Relaxed point defects in Er2ZnS4 (Pnma)

Each is one defect in a periodic cell, named by the atoms that it adds and removes. Nearby atoms may have rearranged, and its site needn't be the most stable one. Unless it was free, the lattice is the bulk crystal's, which may come from another functional.

Cu in place of one Zn atom (CuEr16S32Zn7, charge +2, atomic moments summing to 2.2 μB), relaxed in HSE06:
56
Lattice="0 7.7912 -6.2698 0 7.7912 6.2698 13.3718 0 0" pbc="T T T"
S 12.447 5.834 -4.66
S 2.26 7.67 -4.722
S 8.952 7.7 -4.672
S 5.442 9.736 -4.54
Zn 1.232 5.793 -3.676
Er 6.725 7.773 -3.231
Er 3.05 9.735 -3.215
Er 6.719 3.907 -3.111
Er 10.263 5.848 -3.105
Zn 12.107 9.738 -2.597
S 7.883 5.875 -1.748
S 4.424 3.795 -1.635
S 4.496 7.995 -1.577
S 0.92 9.737 -1.617
S 4.485 11.489 -1.588
S 7.605 1.951 -1.519
S 11.125 3.804 -1.529
S 11.085 7.901 -1.512
S 7.481 9.745 -1.484
S 11.088 11.576 -1.515
S 1.248 5.843 -1.391
S 1.248 13.631 -1.39
Zn 5.428 1.947 -0.563
Cu 5.437 9.747 -0.481
Er 9.845 1.951 -0.006
Er 13.35 3.904 -0.002
Er 3.535 5.802 0.015
Er 13.359 7.784 -0.02
Er 13.358 11.691 -0.021
Er 3.535 13.669 0.016
Er 13.348 15.571 -0.003
Er 9.853 9.741 0.076
Zn 7.94 5.844 0.537
Zn 7.941 13.633 0.538
S 12.17 1.947 1.388
S 12.176 9.738 1.394
S 5.748 5.861 1.528
S 2.267 7.701 1.492
S 2.265 11.771 1.495
S 5.748 13.62 1.529
S 2.26 4.014 1.552
S 8.957 3.987 1.599
S 12.448 5.852 1.611
S 8.935 7.686 1.614
S 8.939 11.791 1.619
S 5.465 9.733 1.739
Zn 1.233 5.889 2.595
Er 6.721 3.915 3.035
Er 3.069 9.733 3.115
Er 10.264 5.842 3.163
Er 6.725 7.778 3.161
Zn 12.129 9.739 3.678
S 7.884 5.809 4.522
S 4.433 7.886 4.637
S 11.119 7.884 4.742
S 0.927 9.737 4.684

Cu in place of one Zn atom (CuEr16S32Zn7, charge +1, atomic moments summing to 1.5 μB), loosely relaxed in HSE06:
56
Lattice="0 7.7912 -6.2698 0 7.7912 6.2698 13.3718 0 0" pbc="T T T"
S 12.441 5.837 -4.669
S 2.257 7.661 -4.741
S 8.944 7.707 -4.661
S 5.456 9.738 -4.551
Zn 1.231 5.8 -3.681
Er 6.694 7.773 -3.219
Er 3.072 9.734 -3.236
Er 6.709 3.9 -3.101
Er 10.252 5.852 -3.105
Zn 12.115 9.739 -2.6
S 7.888 5.879 -1.743
S 4.427 3.808 -1.62
S 4.468 8.003 -1.605
S 0.923 9.737 -1.624
S 4.461 11.474 -1.61
S 7.621 1.949 -1.512
S 11.13 3.803 -1.531
S 11.088 7.907 -1.512
S 7.462 9.742 -1.465
S 11.093 11.572 -1.515
S 1.239 5.85 -1.398
S 1.24 13.625 -1.397
Zn 5.433 1.945 -0.563
Cu 5.397 9.742 -0.455
Er 9.839 1.951 0.003
Er 13.367 3.904 -0.012
Er 3.546 5.823 0.006
Er 13.367 7.788 -0.017
Er 13.368 11.688 -0.017
Er 3.547 13.646 0.008
Er 9.831 9.742 0.079
Zn 7.938 5.842 0.54
Zn 7.939 13.637 0.54
S 12.181 1.947 1.384
S 12.168 9.738 1.391
S 2.255 4.02 1.533
S 5.752 5.863 1.527
S 2.258 7.706 1.502
S 2.254 11.765 1.505
S 5.752 13.616 1.528
S 8.949 3.983 1.612
S 12.442 5.848 1.601
S 8.941 7.683 1.62
S 8.946 11.796 1.625
S 5.515 9.738 1.76
Zn 1.232 5.881 2.59
Er 6.693 3.914 3.048
Er 3.125 9.734 3.118
Er 10.253 5.841 3.164
Er 6.711 7.787 3.168
Zn 12.137 9.739 3.675
S 7.888 5.807 4.527
S 4.435 7.872 4.652
S 11.124 7.887 4.742
S 0.936 9.737 4.668
Er 13.365 7.781 6.258

Cu in place of one Zn atom (CuEr16S32Zn7, atomic moments summing to 0.8 μB), loosely relaxed in HSE06:
56
Lattice="0 7.7912 -6.2698 0 7.7912 6.2698 13.3718 0 0" pbc="T T T"
S 12.442 5.843 -4.67
S 2.26 7.68 -4.748
S 8.923 7.709 -4.646
S 5.473 9.725 -4.527
Zn 1.241 5.834 -3.676
Er 3.126 9.723 -3.163
Er 10.239 5.858 -3.111
Er 6.674 7.805 -3.112
Zn 12.126 9.74 -2.6
S 7.884 5.842 -1.753
S 4.428 3.791 -1.613
S 4.409 7.917 -1.6
S 0.925 9.734 -1.611
S 4.461 11.522 -1.6
S 7.617 1.952 -1.532
S 11.124 3.798 -1.525
S 11.109 7.903 -1.514
S 7.587 9.775 -1.511
S 11.127 11.59 -1.523
S 1.209 5.838 -1.39
S 1.232 13.62 -1.387
Cu 5.45 9.727 -0.567
Zn 5.443 1.938 -0.544
Er 9.811 1.95 0.016
Er 0.002 3.888 0
Er 3.557 5.841 -0.019
Er 13.368 7.79 -0.001
Er 9.803 9.753 0.028
Er 0.005 11.682 -0.002
Er 3.562 13.625 0.002
Zn 7.928 5.846 0.531
Zn 7.924 13.659 0.532
S 12.165 1.935 1.381
S 12.157 9.742 1.387
S 2.249 3.997 1.528
S 5.756 5.843 1.529
S 2.247 7.685 1.522
S 2.252 11.776 1.527
S 5.754 13.653 1.54
S 8.947 4.007 1.609
S 12.443 5.839 1.602
S 8.933 7.692 1.611
S 8.938 11.812 1.612
S 5.469 9.734 1.733
Zn 1.238 5.841 2.598
Er 6.694 3.889 3.114
Er 6.675 7.809 3.124
Er 3.148 9.722 3.109
Er 6.672 11.672 3.118
Er 10.247 5.853 3.156
Zn 12.136 9.742 3.674
S 7.89 5.851 4.511
S 4.435 7.87 4.666
S 0.934 9.736 4.662
S 11.124 7.894 4.75
Er 0.009 7.784 6.258

Cu in place of one Zn atom (CuEr16S32Zn7, charge -1), relaxed in HSE06:
56
Lattice="0 7.7912 -6.2698 0 7.7912 6.2698 13.3718 0 0" pbc="T T T"
S 12.439 5.854 -4.663
S 2.252 7.713 -4.747
S 8.925 7.704 -4.639
S 5.49 9.739 -4.502
Zn 1.247 5.875 -3.674
Er 10.225 5.849 -3.12
Er 3.195 9.736 -3.06
Er 6.659 7.808 -3.038
Er 6.66 11.668 -3.037
Zn 12.133 9.739 -2.598
S 7.892 5.799 -1.75
S 7.611 1.948 -1.553
S 4.435 3.79 -1.612
S 4.412 7.839 -1.617
S 0.922 9.738 -1.592
S 4.41 11.633 -1.616
S 11.122 3.795 -1.522
S 11.13 7.887 -1.522
S 7.654 9.738 -1.535
S 11.133 11.592 -1.525
S 1.206 5.84 -1.384
S 1.206 13.636 -1.386
Cu 5.443 9.738 -0.679
Zn 5.452 1.946 -0.526
Er 0.017 0.008 0
Er 9.791 1.95 0.024
Er 0.014 3.886 -0.001
Er 3.571 5.842 -0.02
Er 0.004 7.786 0.011
Er 9.796 9.741 0.001
Er 0.003 11.692 0.01
Er 3.569 13.63 -0.021
Zn 7.918 5.814 0.538
Zn 7.918 13.664 0.538
S 12.151 1.947 1.383
S 12.156 9.739 1.388
S 2.247 3.97 1.524
S 5.758 5.806 1.536
S 2.245 7.673 1.535
S 2.24 11.802 1.538
S 5.759 13.668 1.534
S 8.929 3.984 1.633
S 12.439 5.834 1.607
S 8.938 7.678 1.592
S 8.942 11.801 1.594
S 5.469 9.737 1.673
Zn 1.247 5.81 2.595
Er 6.65 7.817 3.071
Er 3.184 9.737 3.074
Er 6.65 11.659 3.071
Er 10.225 5.843 3.15
Zn 12.135 9.739 3.68
S 7.893 5.886 4.519
S 4.439 7.895 4.659
S 0.94 9.738 4.651
S 11.118 7.892 4.752

Cu in place of one Zn atom (CuEr16S32Zn7, charge +3), loosely relaxed in HSE06:
56
Lattice="0 7.7912 -6.2698 0 7.7912 6.2698 13.3718 0 0" pbc="T T T"
Er 13.369 7.816 -6.169
S 2.305 7.723 -4.664
S 5.763 5.782 -4.638
S 12.505 5.832 -4.617
S 8.938 7.705 -4.643
S 5.448 9.671 -4.535
Zn 1.3 5.816 -3.651
Er 6.762 7.812 -3.18
Er 3.078 9.846 -3.185
Er 10.338 5.896 -3.104
Er 6.885 4.062 -2.907
Zn 12.117 9.784 -2.575
S 4.365 11.936 -1.893
S 4.463 3.718 -1.742
S 7.989 5.987 -1.664
S 0.952 9.786 -1.62
S 0.868 2.002 -1.51
S 11.064 3.796 -1.547
S 11.137 7.924 -1.484
S 11.119 11.602 -1.465
S 1.258 5.814 -1.368
S 4.388 7.834 -1.441
S 1.243 13.726 -1.357
S 7.408 9.753 -1.299
Cu 5.47 10.548 -0.68
Zn 5.437 1.887 -0.578
Er 0.064 7.828 -0.058
Er 9.822 1.935 -0.006
Er 13.225 3.977 0.022
Er 3.534 5.556 0.02
Er 0.046 11.731 -0.006
Er 3.575 13.757 -0.015
Er 9.896 9.753 0.116
S 4.93 8.743 0.294
Zn 7.992 5.856 0.617
Zn 7.929 13.615 0.596
S 12.121 1.987 1.414
S 12.251 9.753 1.406
S 2.132 3.958 1.546
S 5.792 5.758 1.506
S 2.438 7.698 1.468
S 2.345 11.8 1.489
S 9.032 3.995 1.625
S 12.522 5.981 1.659
S 8.931 7.717 1.688
S 8.941 11.789 1.681
Zn 1.286 5.874 2.65
Er 6.769 3.842 3.007
Er 10.324 5.859 3.208
Er 6.766 7.584 3.228
Er 2.852 9.777 3.186
Zn 12.096 9.734 3.681
S 4.411 7.953 4.487
S 7.922 5.736 4.566
S 7.592 9.675 4.678
S 11.15 7.886 4.792
